Relaxed structures from a DFT study of Ir(cyclo[CH2CH2CHCHCH2CHCHCH]) adsorbed on Al/Ir-terminated IrAl(110)

They can include metastable forms and reference structures, such as a clean host or a free molecule. Learned potentials proposed many of the starting structures, and made any amorphous part.

A slab (Al32C8H11Ir33), relaxed in rev-vdW-DF2 with the first 32 atoms held:
84
Lattice="10.4141 0 0 -3.4714 9.8185 0 0 0 25" pbc="T T F"
Ir 0.868 1.227 6
Al 3.471 1.227 6
Ir 6.075 1.227 6
Al 8.678 1.227 6
Al 0 3.682 6
Ir 2.603 3.682 6
Al 5.207 3.682 6
Ir 7.81 3.682 6
Ir -0.868 6.136 6
Al 1.736 6.136 6
Ir 4.339 6.136 6
Al 6.943 6.136 6
Al -1.736 8.591 6
Ir 0.868 8.591 6
Al 3.471 8.591 6
Ir 6.075 8.591 6
Al 0 0 8.126
Ir 2.603 0 8.126
Al 5.207 0 8.126
Ir 7.81 0 8.126
Ir -0.868 2.455 8.126
Al 1.736 2.455 8.126
Ir 4.339 2.455 8.126
Al 6.943 2.455 8.126
Al -1.736 4.909 8.126
Ir 0.868 4.909 8.126
Al 3.471 4.909 8.126
Ir 6.075 4.909 8.126
Ir -2.603 7.364 8.126
Al 0 7.364 8.126
Ir 2.603 7.364 8.126
Al 5.207 7.364 8.126
Ir 0.838 1.248 10.209
Ir 6.07 1.221 10.196
Ir 2.598 3.684 10.198
Ir 7.816 3.679 10.205
Ir -0.861 6.145 10.194
Ir 4.364 6.118 10.217
Ir 0.868 8.591 10.197
Ir 6.071 8.592 10.195
Al 3.455 1.221 10.258
Al 8.674 1.232 10.305
Al -0.006 3.681 10.312
Al 5.21 3.679 10.3
Al 1.748 6.14 10.266
Al 6.945 6.134 10.3
Al -1.735 8.608 10.257
Al 3.47 8.575 10.263
Ir 2.586 0.011 12.276
Ir 4.269 2.419 12.272
Ir 6.118 4.873 12.331
Ir 0.915 4.95 12.286
Ir -2.593 7.441 12.272
Ir 2.61 7.357 12.284
Ir 4.316 9.752 12.277
Ir 9.506 2.471 12.369
Al -1.664 5.082 12.436
Al 10.396 0.032 12.482
Al 6.81 2.323 12.458
Al 1.691 2.458 12.498
Al 3.506 4.903 12.508
Al 5.225 7.328 12.504
Al 0.022 7.41 12.538
Al 1.699 9.782 12.531
Ir 7.973 3.589 14.25
H 9.669 1.488 15.096
H 5.876 5.275 15.094
H 5.377 2.937 15.165
H 0.068 3.66 15.441
C 6.579 4.625 15.627
H 8.017 6.198 15.613
C 9.005 2.144 15.666
C 6.301 3.228 15.679
H 7.571 0.596 15.758
C -0.906 3.432 15.883
C 7.851 5.159 15.915
C 7.92 1.413 16.412
C 6.727 2.293 16.802
C -1.491 4.511 16.779
H -0.713 5.252 17.009
H 5.873 1.646 17.056
H 8.352 0.932 17.311
H 6.953 2.874 17.707
H 8.539 4.131 17.736

A slab (Al32C8H11Ir33), relaxed in rev-vdW-DF2 with the first 32 atoms held:
84
Lattice="10.4141 0 0 -3.4714 9.8185 0 0 0 25" pbc="T T F"
Ir 0.868 1.227 6
Al 3.471 1.227 6
Ir 6.075 1.227 6
Al 8.678 1.227 6
Al 0 3.682 6
Ir 2.603 3.682 6
Al 5.207 3.682 6
Ir 7.81 3.682 6
Ir -0.868 6.136 6
Al 1.736 6.136 6
Ir 4.339 6.136 6
Al 6.943 6.136 6
Al -1.736 8.591 6
Ir 0.868 8.591 6
Al 3.471 8.591 6
Ir 6.075 8.591 6
Al 0 0 8.126
Ir 2.603 0 8.126
Al 5.207 0 8.126
Ir 7.81 0 8.126
Ir -0.868 2.455 8.126
Al 1.736 2.455 8.126
Ir 4.339 2.455 8.126
Al 6.943 2.455 8.126
Al -1.736 4.909 8.126
Ir 0.868 4.909 8.126
Al 3.471 4.909 8.126
Ir 6.075 4.909 8.126
Ir -2.603 7.364 8.126
Al 0 7.364 8.126
Ir 2.603 7.364 8.126
Al 5.207 7.364 8.126
Al 3.487 1.24 10.234
Ir 6.104 1.204 10.213
Ir 0.854 1.253 10.197
Ir 2.598 3.688 10.196
Ir 7.85 3.67 10.211
Ir -0.881 6.138 10.206
Ir 4.337 6.136 10.196
Ir 0.867 8.586 10.192
Ir 6.051 8.606 10.221
Al 8.681 1.235 10.311
Al 0 3.691 10.313
Al 5.208 3.679 10.268
Al 1.723 6.13 10.256
Al 6.95 6.141 10.295
Al -1.741 8.572 10.299
Al 3.457 8.573 10.309
Ir 2.667 0.056 12.236
Ir 4.329 2.431 12.271
Ir 0.879 4.939 12.297
Ir 6.067 4.892 12.277
Ir 2.527 7.304 12.289
Ir 7.784 7.352 12.347
Ir 7.792 0 12.369
Al 0.126 0.068 12.364
Al 6.894 2.504 12.391
Ir 9.497 2.411 12.461
Al 1.738 2.507 12.466
Al -1.726 4.922 12.512
Al 5.113 7.24 12.45
Al -0.061 7.377 12.521
Al 1.734 9.782 12.479
Al 3.471 4.863 12.554
H 7.445 0.795 14.172
Ir 6.099 8.686 14.223
C 9.402 1.798 14.622
H -1.756 9.75 14.557
C 8.453 0.622 14.7
C 0.784 0.002 15.144
H 1.108 2.127 15.055
H 8.958 2.694 15.091
C 0.304 1.439 15.367
H 3.842 8.93 15.689
H -2.25 7.854 15.849
C 4.791 9.475 15.752
C -2.97 8.677 15.945
H 0.178 1.618 16.449
C 5.394 9.558 17.143
C 6.662 8.689 17.236
H 9.081 0.784 17.407
H 6.375 7.651 17.465
H 4.652 9.206 17.875
H -3.109 9.026 18.071

A slab (Al32C8H11Ir33), relaxed in rev-vdW-DF2 with the first 32 atoms held:
84
Lattice="10.4141 0 0 -3.4714 9.8185 0 0 0 25" pbc="T T F"
Ir 0.868 1.227 6
Al 3.471 1.227 6
Ir 6.075 1.227 6
Al 8.678 1.227 6
Al 0 3.682 6
Ir 2.603 3.682 6
Al 5.207 3.682 6
Ir 7.81 3.682 6
Ir -0.868 6.136 6
Al 1.736 6.136 6
Ir 4.339 6.136 6
Al 6.943 6.136 6
Al -1.736 8.591 6
Ir 0.868 8.591 6
Al 3.471 8.591 6
Ir 6.075 8.591 6
Al 0 0 8.126
Ir 2.603 0 8.126
Al 5.207 0 8.126
Ir 7.81 0 8.126
Ir -0.868 2.455 8.126
Al 1.736 2.455 8.126
Ir 4.339 2.455 8.126
Al 6.943 2.455 8.126
Al -1.736 4.909 8.126
Ir 0.868 4.909 8.126
Al 3.471 4.909 8.126
Ir 6.075 4.909 8.126
Ir -2.603 7.364 8.126
Al 0 7.364 8.126
Ir 2.603 7.364 8.126
Al 5.207 7.364 8.126
Ir 0.866 1.223 10.198
Ir 6.078 1.232 10.2
Ir 2.591 3.688 10.208
Ir 7.808 3.678 10.199
Ir -0.859 6.123 10.207
Ir 4.322 6.153 10.21
Ir 0.89 8.584 10.208
Ir 6.08 8.595 10.2
Al 3.472 1.225 10.272
Al 8.679 1.228 10.274
Al -0.009 3.668 10.252
Al 5.199 3.689 10.286
Al 1.73 6.131 10.288
Al 6.941 6.135 10.272
Al -1.725 8.585 10.285
Al 3.484 8.61 10.252
Ir 2.611 0.008 12.284
Ir 4.329 2.445 12.285
Ir -0.858 2.471 12.272
Ir 0.868 4.922 12.327
Ir 6.079 4.921 12.286
Ir 2.577 7.347 12.329
Ir 7.804 7.353 12.286
Ir 4.332 9.807 12.273
Al 1.74 2.461 12.507
Al 6.938 2.46 12.498
Al -1.734 4.917 12.519
Al 5.202 7.355 12.492
Al -3.466 9.817 12.498
Al 1.728 9.812 12.51
Al 3.51 4.878 12.602
Al -0.043 7.388 12.591
Ir 1.85 6.161 14.464
H 3.9 7.922 15.172
H 2.708 3.669 15.354
H 0.314 4.006 15.365
H 1.719 8.665 15.612
C 3.302 7.241 15.789
C 2.364 4.567 15.883
C 0.945 4.746 15.867
H 4.942 5.91 15.919
H -0.678 6.132 15.885
C 2.001 7.703 16.052
C 0.372 6.004 16.166
C 4.114 6.24 16.57
C 3.296 5.019 17
C 0.992 7.103 17.017
H 3.977 4.189 17.247
H 0.227 7.85 17.27
H 4.583 6.73 17.444
H 2.723 5.23 17.912
H 1.424 6.747 17.963

A slab (Al32C8H11Ir33), relaxed in rev-vdW-DF2 with the first 32 atoms held:
84
Lattice="10.4141 0 0 -3.4714 9.8185 0 0 0 25" pbc="T T F"
Ir 0.868 1.227 6
Al 3.471 1.227 6
Ir 6.075 1.227 6
Al 8.678 1.227 6
Al 0 3.682 6
Ir 2.603 3.682 6
Al 5.207 3.682 6
Ir 7.81 3.682 6
Ir -0.868 6.136 6
Al 1.736 6.136 6
Ir 4.339 6.136 6
Al 6.943 6.136 6
Al -1.736 8.591 6
Ir 0.868 8.591 6
Al 3.471 8.591 6
Ir 6.075 8.591 6
Al 0 0 8.126
Ir 2.603 0 8.126
Al 5.207 0 8.126
Ir 7.81 0 8.126
Ir -0.868 2.455 8.126
Al 1.736 2.455 8.126
Ir 4.339 2.455 8.126
Al 6.943 2.455 8.126
Al -1.736 4.909 8.126
Ir 0.868 4.909 8.126
Al 3.471 4.909 8.126
Ir 6.075 4.909 8.126
Ir -2.603 7.364 8.126
Al 0 7.364 8.126
Ir 2.603 7.364 8.126
Al 5.207 7.364 8.126
Ir 0.864 1.222 10.2
Ir 6.053 1.239 10.21
Ir 2.618 3.663 10.207
Ir 7.8 3.692 10.208
Ir -0.865 6.14 10.198
Ir 4.355 6.133 10.207
Ir 0.866 8.586 10.2
Ir 6.078 8.595 10.199
Al 3.458 1.21 10.253
Al 8.669 1.232 10.287
Al 0.002 3.682 10.271
Al 5.209 3.689 10.289
Al 1.745 6.129 10.285
Al 6.953 6.149 10.253
Al -1.736 8.59 10.274
Al 3.472 8.593 10.272
Ir 2.612 0.01 12.273
Ir -0.861 2.468 12.285
Ir 4.346 2.487 12.33
Ir 0.862 4.899 12.284
Ir 6.061 4.905 12.329
Ir 7.798 7.349 12.273
Ir 2.611 7.373 12.285
Ir 4.329 9.809 12.285
Al 5.214 0.008 12.491
Al 10.407 0.003 12.498
Al 1.74 2.464 12.511
Al 8.673 4.903 12.506
Al 0.003 7.359 12.498
Al 5.2 7.359 12.521
Al 6.988 2.427 12.603
Al 3.435 4.941 12.589
Ir 5.244 3.55 14.467
H 4.302 1.013 15.166
H 7.89 3.592 15.329
H 6.751 5.724 15.369
H 2.86 2.802 15.636
C 4.742 1.804 15.785
H 6.558 0.719 15.887
C 6.934 3.602 15.867
C 6.278 4.874 15.87
H 4.419 5.921 15.919
C 3.865 2.865 16.066
C 4.904 4.976 16.187
C 5.971 1.379 16.549
C 6.842 2.563 16.978
C 4.094 4.009 17.039
H 7.857 2.207 17.211
H 3.133 4.47 17.308
H 5.681 0.765 17.422
H 6.458 3.023 17.898
H 4.588 3.716 17.976

A slab (Al32C8H11Ir33), relaxed in rev-vdW-DF2 with the first 32 atoms held:
84
Lattice="10.4141 0 0 -3.4714 9.8185 0 0 0 25" pbc="T T F"
Ir 0.868 1.227 6
Al 3.471 1.227 6
Ir 6.075 1.227 6
Al 8.678 1.227 6
Al 0 3.682 6
Ir 2.603 3.682 6
Al 5.207 3.682 6
Ir 7.81 3.682 6
Ir -0.868 6.136 6
Al 1.736 6.136 6
Ir 4.339 6.136 6
Al 6.943 6.136 6
Al -1.736 8.591 6
Ir 0.868 8.591 6
Al 3.471 8.591 6
Ir 6.075 8.591 6
Al 0 0 8.126
Ir 2.603 0 8.126
Al 5.207 0 8.126
Ir 7.81 0 8.126
Ir -0.868 2.455 8.126
Al 1.736 2.455 8.126
Ir 4.339 2.455 8.126
Al 6.943 2.455 8.126
Al -1.736 4.909 8.126
Ir 0.868 4.909 8.126
Al 3.471 4.909 8.126
Ir 6.075 4.909 8.126
Ir -2.603 7.364 8.126
Al 0 7.364 8.126
Ir 2.603 7.364 8.126
Al 5.207 7.364 8.126
Ir 0.862 1.218 10.193
Ir 6.047 1.247 10.208
Ir 2.608 3.677 10.204
Ir 7.807 3.685 10.197
Ir -0.842 6.119 10.217
Ir 4.344 6.143 10.195
Ir 0.865 8.594 10.197
Ir 6.075 8.591 10.197
Al 3.471 1.233 10.31
Al 8.662 1.221 10.257
Al 0.003 3.681 10.302
Al 5.202 3.682 10.308
Al 1.739 6.134 10.299
Al 6.957 6.141 10.267
Al -1.736 8.576 10.263
Al 3.472 8.608 10.259
Ir 7.796 0.014 12.276
Ir 9.473 2.419 12.274
Ir 0.918 4.885 12.333
Ir 6.127 4.949 12.282
Ir -2.594 7.36 12.284
Ir 2.614 7.44 12.272
Ir -0.893 9.755 12.28
Al 1.59 2.327 12.433
Ir 4.309 2.482 12.371
Al 3.55 5.072 12.443
Al 5.19 0.039 12.494
Al 6.9 2.457 12.496
Al -1.694 4.905 12.51
Al 0.017 7.331 12.51
Al 5.23 7.41 12.528
Al 6.906 9.782 12.539
Ir 2.746 3.564 14.236
H 3.424 1.03 15.176
H 0.526 5.046 15.213
H 2.45 6.236 15.158
H 5.213 2.693 15.328
H 0.189 2.803 15.447
C 2.596 5.262 15.647
C 3.257 1.952 15.738
C 1.367 4.53 15.695
C 4.276 2.899 15.85
C 1.17 3.133 15.809
H 4.61 5.787 15.946
H 1.424 1.126 16.507
C 1.977 2.075 16.539
C 3.818 5.285 16.529
C 4.316 3.911 16.971
H 5.35 3.999 17.338
H 3.622 5.933 17.405
H 2.151 2.325 17.6
H 3.708 3.552 17.818
